Relaxed structures: Pbam PbZrO3(011) on P212121 BaGeO3(001)

1 cell of PbZrO3(011) on 3 of BaGeO3(001), with [100] along [010]; the film is strained by −3.1% and −4.1% in the plane and +3.3% along its normal. The learned potential PET-MAD placed the film on the substrate, for up to three pairs of terminations. DFT then relaxed up to 6 Å on each side of the interface, with the rest of the substrate held and the rest of the film rigid, and the same atoms of each slab alone.

The strained slab of Pbam PbZrO3(011) alone (72 O, 24 Pb and 24 Zr atoms), relaxed in r2SCAN+rVV10:
120
Lattice="0 5.7 0 -13.7812 0 0 0 0 35.84" pbc="T T F"
O -6.275 4.772 7.1
O -13.45 3.654 7.416
Pb -1.758 3.472 7.733
Pb -8.343 4.745 7.848
O -1.626 1.456 8.537
Zr -5.263 4.241 8.648
Zr -12.087 4.314 8.643
O -11.246 0.38 8.693
O -8.357 1.05 8.774
O -4.464 2.484 9.054
O -10.742 3.119 9.362
O -4.118 5.487 9.624
O -6.873 4.088 9.822
Zr -9.932 1.36 10.005
Zr -2.959 1.396 10.059
Pb -13.409 1.394 10.155
Pb -6.534 1.468 10.287
O -13.151 4.653 10.293
O -2.074 3.286 10.605
O -9.158 5.4 11.136
O -1.506 0.443 11.2
O -8.767 2.492 11.326
O -11.406 1.081 11.633
Zr -0.786 4.267 11.82
Pb -4.111 4.038 11.939
Zr -7.685 4.216 11.851
O -3.893 1.582 12.03
Pb -11.063 4.381 11.957
O -6.27 2.81 12.397
O -6.406 5.689 12.495
O -13.558 2.693 12.69
O -13.548 5.545 13.179
O -2.208 4.324 13.359
Pb -8.77 1.557 13.537
Pb -1.839 1.187 13.606
Zr -12.197 1.402 13.582
Zr -5.307 1.357 13.566
O -8.431 3.962 13.79
O -10.976 5.457 14.103
O -10.747 2.606 14.327
O -4.442 3.018 14.553
O -4.193 0.17 14.779
O -6.748 1.652 15.102
Zr -2.993 4.216 15.305
Zr -9.879 4.261 15.321
Pb -13.358 4.426 15.28
Pb -6.424 4.058 15.35
O -13 1.29 15.527
O -1.595 5.678 15.819
O -1.704 2.824 16.028
O -8.841 5.668 16.351
O -8.935 2.831 16.546
O -11.33 4.104 16.826
Pb -4.095 1.221 17.019
Zr -0.653 1.407 17.046
Zr -7.55 1.36 17.054
Pb -10.991 1.591 17.084
O -3.79 4.52 17.262
O -6.335 3.011 17.582
O -6.101 0.166 17.817
O -13.558 5.454 18.022
O -13.332 2.605 18.259
O -2.095 1.1 18.576
Pb -8.682 4.027 18.753
Zr -5.234 4.212 18.792
Zr -12.117 4.256 18.785
Pb -1.797 4.401 18.822
O -8.332 1.508 19.016
O -10.728 2.777 19.28
O -10.818 5.638 19.495
O -4.179 2.792 19.802
O -4.282 5.632 20.025
O -6.665 4.334 20.313
Zr -9.788 1.357 20.517
Zr -2.896 1.402 20.533
Pb -13.25 1.557 20.488
Pb -6.319 1.187 20.557
O -12.912 3.962 20.741
O -1.675 5.457 21.054
O -1.446 2.606 21.278
O -8.922 3.018 21.504
O -8.673 0.17 21.73
O -11.229 1.652 22.053
Pb -4.057 4.426 22.231
Pb -10.905 4.058 22.301
Zr -7.474 4.216 22.256
Zr -0.579 4.261 22.272
O -3.699 1.29 22.478
O -6.106 0.055 22.644
O -6.134 2.9 23.111
O -13.233 5.613 23.326
O -13.392 2.804 23.412
O -1.962 4.067 23.832
Pb -8.617 1.228 23.88
Pb -1.809 1.583 23.901
Zr -11.998 1.401 23.99
Zr -5.116 1.351 24.017
O -8.277 4.545 24.196
O -10.93 3.144 24.532
O -10.508 0.235 24.71
O -4.397 5.177 24.655
O -3.793 2.378 25.106
O -6.502 1.001 25.566
Pb -13.133 4.141 25.553
Pb -6.254 4.24 25.694
Zr -2.951 4.188 25.803
Zr -9.746 4.274 25.844
O -12.833 1.537 25.989
O -1.839 0.124 26.272
O -8.936 2.537 26.539
O -1.483 3.127 26.859
O -11.326 4.577 27.073
Zr -7.58 1.328 27.205
Zr -0.649 1.375 27.175
O -8.439 5.278 27.153
O -4.336 4.141 27.31
Pb -11.349 0.854 28.049
O -6.322 1.974 28.565
O -13.427 0.862 28.746
Pb -4.272 2.48 28.656
